Relaxed structures from a DFT study of the etch step (*Si)3Si• + BCl3(g) → (*Si)3SiCl + BCl2(g) (the dangling bond taking Cl from BCl3) on Si(111), with one F on each top Si atom

They can include metastable forms and reference structures, such as a clean host or a free molecule. Learned potentials proposed many of the starting structures, and made any amorphous part.

A slab (BCl3F8H9Si54, net moment 1 μB), relaxed in r2SCAN+rVV10 with the first 27 atoms held:
75
Lattice="11.531 0 0 -5.7655 9.9861 0 0 0 27.5" pbc="T T F"
H 1.922 1.11 6
H 5.765 1.11 6
H 9.609 1.11 6
H 0 4.438 6
H 3.844 4.438 6
H 7.687 4.438 6
H -1.922 7.767 6
H 1.922 7.767 6
H 5.766 7.767 6
Si 1.922 1.11 7.495
Si 5.765 1.11 7.495
Si 9.609 1.11 7.495
Si 0 4.438 7.495
Si 3.844 4.438 7.495
Si 7.687 4.438 7.495
Si -1.922 7.767 7.495
Si 1.922 7.767 7.495
Si 5.766 7.767 7.495
Si 0 0 8.28
Si 3.844 0 8.28
Si 7.687 0 8.28
Si -1.922 3.329 8.28
Si 1.922 3.329 8.28
Si 5.766 3.329 8.28
Si -3.844 6.657 8.28
Si 0 6.657 8.28
Si 3.844 6.657 8.28
Si 3.844 0.014 10.613
Si 7.696 0.004 10.627
Si 11.523 0.004 10.626
Si 1.928 3.332 10.646
Si 5.76 3.332 10.647
Si 9.61 3.319 10.627
Si 0.013 6.65 10.613
Si 7.675 6.65 10.613
Si 3.844 6.65 10.647
Si 0.005 2.22 11.427
Si 7.685 2.22 11.429
Si -1.921 5.552 11.352
Si -3.838 8.873 11.352
Si -0.003 8.874 11.352
Si 3.845 8.872 11.428
Si 3.845 2.216 11.461
Si 1.92 5.549 11.46
Si 5.769 5.548 11.461
Si -1.921 5.562 13.677
Si -3.83 8.868 13.676
Si -0.012 8.869 13.677
Si 0.004 2.22 13.789
Si 3.847 2.201 13.843
Si 7.687 2.22 13.792
Si 1.906 5.557 13.846
Si 5.783 5.556 13.847
Si 3.845 8.873 13.79
Si 1.907 1.058 14.526
Si 5.785 1.058 14.527
Si 9.612 1.108 14.541
Si -0.052 4.449 14.526
Si 3.844 4.437 14.522
Si 7.742 4.448 14.528
Si -1.921 7.766 14.463
Si 1.887 7.807 14.528
Si 5.803 7.807 14.527
F 1.842 0.846 16.112
F 5.85 0.843 16.113
F 9.614 1.107 16.144
F -0.269 4.497 16.113
F 7.961 4.499 16.114
F -1.92 7.766 16.064
F 1.737 7.97 16.114
F 5.956 7.973 16.114
B 3.846 4.438 17.005
Cl 2.328 3.565 17.261
Cl 5.363 3.56 17.253
Cl 3.85 6.191 17.253

A slab (BCl3F8H9Si54, net moment 1 μB), relaxed in r2SCAN+rVV10 with the first 27 atoms held:
75
Lattice="11.531 0 0 -5.7655 9.9861 0 0 0 27.5" pbc="T T F"
H 1.922 1.11 6
H 5.765 1.11 6
H 9.609 1.11 6
H 0 4.438 6
H 3.844 4.438 6
H 7.687 4.438 6
H -1.922 7.767 6
H 1.922 7.767 6
H 5.766 7.767 6
Si 1.922 1.11 7.495
Si 5.765 1.11 7.495
Si 9.609 1.11 7.495
Si 0 4.438 7.495
Si 3.844 4.438 7.495
Si 7.687 4.438 7.495
Si -1.922 7.767 7.495
Si 1.922 7.767 7.495
Si 5.766 7.767 7.495
Si 0 0 8.28
Si 3.844 0 8.28
Si 7.687 0 8.28
Si -1.922 3.329 8.28
Si 1.922 3.329 8.28
Si 5.766 3.329 8.28
Si -3.844 6.657 8.28
Si 0 6.657 8.28
Si 3.844 6.657 8.28
Si 3.844 0.015 10.614
Si 7.695 0.005 10.626
Si 11.523 0.004 10.626
Si 1.929 3.332 10.646
Si 5.76 3.333 10.647
Si 9.609 3.32 10.626
Si 0.013 6.649 10.614
Si 3.843 6.65 10.646
Si 7.674 6.651 10.614
Si 0.004 2.221 11.426
Si 7.685 2.221 11.428
Si -1.922 5.552 11.354
Si -3.838 8.875 11.353
Si -0.003 8.873 11.354
Si 3.844 8.872 11.427
Si 3.845 2.216 11.462
Si 1.92 5.548 11.461
Si 5.768 5.549 11.462
Si -1.924 5.562 13.679
Si -3.831 8.871 13.679
Si -0.012 8.869 13.679
Si 0.003 2.22 13.788
Si 3.846 2.204 13.846
Si 7.686 2.221 13.79
Si 1.906 5.555 13.846
Si 5.778 5.557 13.847
Si 3.843 8.873 13.788
Si 1.907 1.062 14.527
Si 5.785 1.058 14.527
Si 9.611 1.109 14.54
Si -0.054 4.448 14.526
Si 3.843 4.439 14.53
Si 7.737 4.448 14.528
Si -1.922 7.767 14.465
Si 1.888 7.805 14.527
Si 5.801 7.808 14.526
F 5.853 0.846 16.113
F 1.844 0.859 16.115
F 9.612 1.108 16.143
F -0.269 4.492 16.113
F 7.946 4.496 16.115
F -1.921 7.767 16.066
F 1.745 7.961 16.115
F 5.95 7.974 16.113
B 3.844 4.439 17.058
Cl 5.349 3.542 17.291
Cl 2.316 3.583 17.296
Cl 3.868 6.19 17.295

A slab (BCl3F8H9Si54, net moment 1 μB), relaxed in r2SCAN+rVV10 with the first 27 atoms held:
75
Lattice="11.531 0 0 -5.7655 9.9861 0 0 0 27.5" pbc="T T F"
H 1.922 1.11 6
H 5.765 1.11 6
H 9.609 1.11 6
H 0 4.438 6
H 3.844 4.438 6
H 7.687 4.438 6
H -1.922 7.767 6
H 1.922 7.767 6
H 5.766 7.767 6
Si 1.922 1.11 7.495
Si 5.765 1.11 7.495
Si 9.609 1.11 7.495
Si 0 4.438 7.495
Si 3.844 4.438 7.495
Si 7.687 4.438 7.495
Si -1.922 7.767 7.495
Si 1.922 7.767 7.495
Si 5.766 7.767 7.495
Si 0 0 8.28
Si 3.844 0 8.28
Si 7.687 0 8.28
Si -1.922 3.329 8.28
Si 1.922 3.329 8.28
Si 5.766 3.329 8.28
Si -3.844 6.657 8.28
Si 0 6.657 8.28
Si 3.844 6.657 8.28
Si -0.001 0.001 10.627
Si 3.844 0.003 10.622
Si 7.689 0.001 10.627
Si -1.922 3.327 10.627
Si 1.927 3.331 10.636
Si 5.762 3.331 10.636
Si 0.003 6.655 10.622
Si 3.844 6.652 10.636
Si 7.685 6.657 10.622
Si 0.003 2.219 11.413
Si 3.845 2.213 11.431
Si 7.687 2.22 11.414
Si -1.922 5.55 11.397
Si 1.917 5.55 11.43
Si 5.771 5.551 11.431
Si -3.84 8.876 11.397
Si -0.001 8.874 11.396
Si 3.844 8.874 11.414
Si -1.923 5.551 13.745
Si -3.839 8.876 13.745
Si -0.002 8.873 13.745
Si 0.001 2.218 13.769
Si 3.846 2.219 13.797
Si 7.689 2.219 13.77
Si 1.921 5.546 13.796
Si 5.766 5.548 13.798
Si 3.844 8.876 13.77
Si 1.919 1.1 14.527
Si 5.774 1.096 14.525
Si 9.611 1.108 14.527
Si -0.014 4.438 14.525
Si 3.844 4.438 14.492
Si 7.7 4.438 14.527
Si -1.921 7.766 14.51
Si 1.916 7.775 14.527
Si 5.775 7.779 14.526
F 5.804 1.04 16.128
F 1.894 1.054 16.13
F 9.612 1.108 16.131
F -0.075 4.439 16.127
F 7.756 4.44 16.13
F -1.92 7.766 16.113
F 1.888 7.819 16.13
F 5.808 7.831 16.128
Cl 5.32 3.526 18.068
Cl 2.309 3.625 18.083
B 3.843 4.445 18.085
Cl 3.9 6.183 18.089

A slab (BCl3F8H9Si54, net moment 1 μB), relaxed in r2SCAN+rVV10 with the first 27 atoms held:
75
Lattice="11.531 0 0 -5.7655 9.9861 0 0 0 27.5" pbc="T T F"
H 1.922 1.11 6
H 5.765 1.11 6
H 9.609 1.11 6
H 0 4.438 6
H 3.844 4.438 6
H 7.687 4.438 6
H -1.922 7.767 6
H 1.922 7.767 6
H 5.766 7.767 6
Si 1.922 1.11 7.495
Si 5.765 1.11 7.495
Si 9.609 1.11 7.495
Si 0 4.438 7.495
Si 3.844 4.438 7.495
Si 7.687 4.438 7.495
Si -1.922 7.767 7.495
Si 1.922 7.767 7.495
Si 5.766 7.767 7.495
Si 0 0 8.28
Si 3.844 0 8.28
Si 7.687 0 8.28
Si -1.922 3.329 8.28
Si 1.922 3.329 8.28
Si 5.766 3.329 8.28
Si -3.844 6.657 8.28
Si 0 6.657 8.28
Si 3.844 6.657 8.28
Si 0 -0.001 10.629
Si 3.842 0 10.625
Si -1.921 3.327 10.627
Si 1.926 3.33 10.634
Si 5.763 3.33 10.633
Si -3.846 6.66 10.624
Si 0.002 6.658 10.622
Si 3.844 6.652 10.634
Si 1.923 9.985 10.628
Si 0.003 2.219 11.412
Si 3.846 2.212 11.425
Si 7.687 2.219 11.41
Si 1.916 5.55 11.424
Si 5.772 5.549 11.423
Si -1.922 5.551 11.396
Si -3.843 8.877 11.414
Si -0.001 8.875 11.405
Si 3.845 8.873 11.413
Si -1.922 5.554 13.745
Si 0.001 2.218 13.767
Si 3.849 2.224 13.786
Si 7.691 2.217 13.765
Si 1.924 5.543 13.785
Si 5.765 5.542 13.784
Si -3.845 8.879 13.773
Si 0 8.874 13.758
Si 3.845 8.873 13.769
Si 1.924 1.114 14.533
Si 5.773 1.104 14.525
Si 9.612 1.106 14.525
Si -0.011 4.438 14.518
Si 3.845 4.439 14.489
Si 7.7 4.436 14.518
Si -1.921 7.767 14.518
Si 1.921 7.767 14.527
Si 5.765 7.763 14.531
F 1.919 1.119 16.139
F 5.796 1.076 16.13
F 9.61 1.108 16.129
F -0.066 4.438 16.123
F 7.751 4.433 16.122
F -1.914 7.756 16.123
F 1.915 7.787 16.132
F 5.758 7.765 16.137
Cl 5.222 3.772 17.816
Cl 2.429 4.91 17.84
B 3.867 4.425 18.695
Cl 3.949 4.585 20.419

A slab (ClF8H9Si54), relaxed in r2SCAN+rVV10 with the first 27 atoms held:
72
Lattice="11.531 0 0 -5.7655 9.9861 0 0 0 27.5" pbc="T T F"
H 1.922 1.11 6
H 5.765 1.11 6
H 9.609 1.11 6
H 0 4.438 6
H 3.844 4.438 6
H 7.687 4.438 6
H -1.922 7.767 6
H 1.922 7.767 6
H 5.766 7.767 6
Si 1.922 1.11 7.495
Si 5.765 1.11 7.495
Si 9.609 1.11 7.495
Si 0 4.438 7.495
Si 3.844 4.438 7.495
Si 7.687 4.438 7.495
Si -1.922 7.767 7.495
Si 1.922 7.767 7.495
Si 5.766 7.767 7.495
Si 0 0 8.28
Si 3.844 0 8.28
Si 7.687 0 8.28
Si -1.922 3.329 8.28
Si 1.922 3.329 8.28
Si 5.766 3.329 8.28
Si -3.844 6.657 8.28
Si 0 6.657 8.28
Si 3.844 6.657 8.28
Si 0 0 10.629
Si 3.844 -0.001 10.628
Si 7.688 0 10.629
Si -1.922 3.328 10.629
Si 1.923 3.329 10.628
Si 5.766 3.329 10.628
Si -3.843 6.657 10.628
Si 0 6.657 10.627
Si 3.844 6.657 10.628
Si 0.001 2.219 11.415
Si 3.845 2.217 11.413
Si 7.688 2.219 11.416
Si -1.921 5.547 11.414
Si 1.921 5.548 11.412
Si 5.768 5.548 11.413
Si -3.843 8.876 11.414
Si 0.001 8.876 11.413
Si 3.844 8.876 11.415
Si 0 2.219 13.77
Si 3.845 2.221 13.768
Si 7.688 2.219 13.771
Si -1.921 5.547 13.769
Si 1.924 5.547 13.766
Si 5.765 5.546 13.767
Si -3.843 8.876 13.77
Si 0 8.877 13.768
Si 3.844 8.876 13.772
Si 1.923 1.111 14.528
Si 5.766 1.11 14.53
Si 9.61 1.109 14.529
Si 0.003 4.438 14.529
Si 3.845 4.439 14.526
Si 7.687 4.438 14.53
Si -1.92 7.766 14.526
Si 1.923 7.765 14.528
Si 5.766 7.765 14.528
F 1.923 1.107 16.131
F 5.767 1.105 16.133
F 9.612 1.109 16.132
F 0.002 4.438 16.132
F 7.689 4.44 16.132
F -1.92 7.767 16.129
F 1.919 7.766 16.13
F 5.77 7.765 16.131
Cl 3.846 4.439 16.586
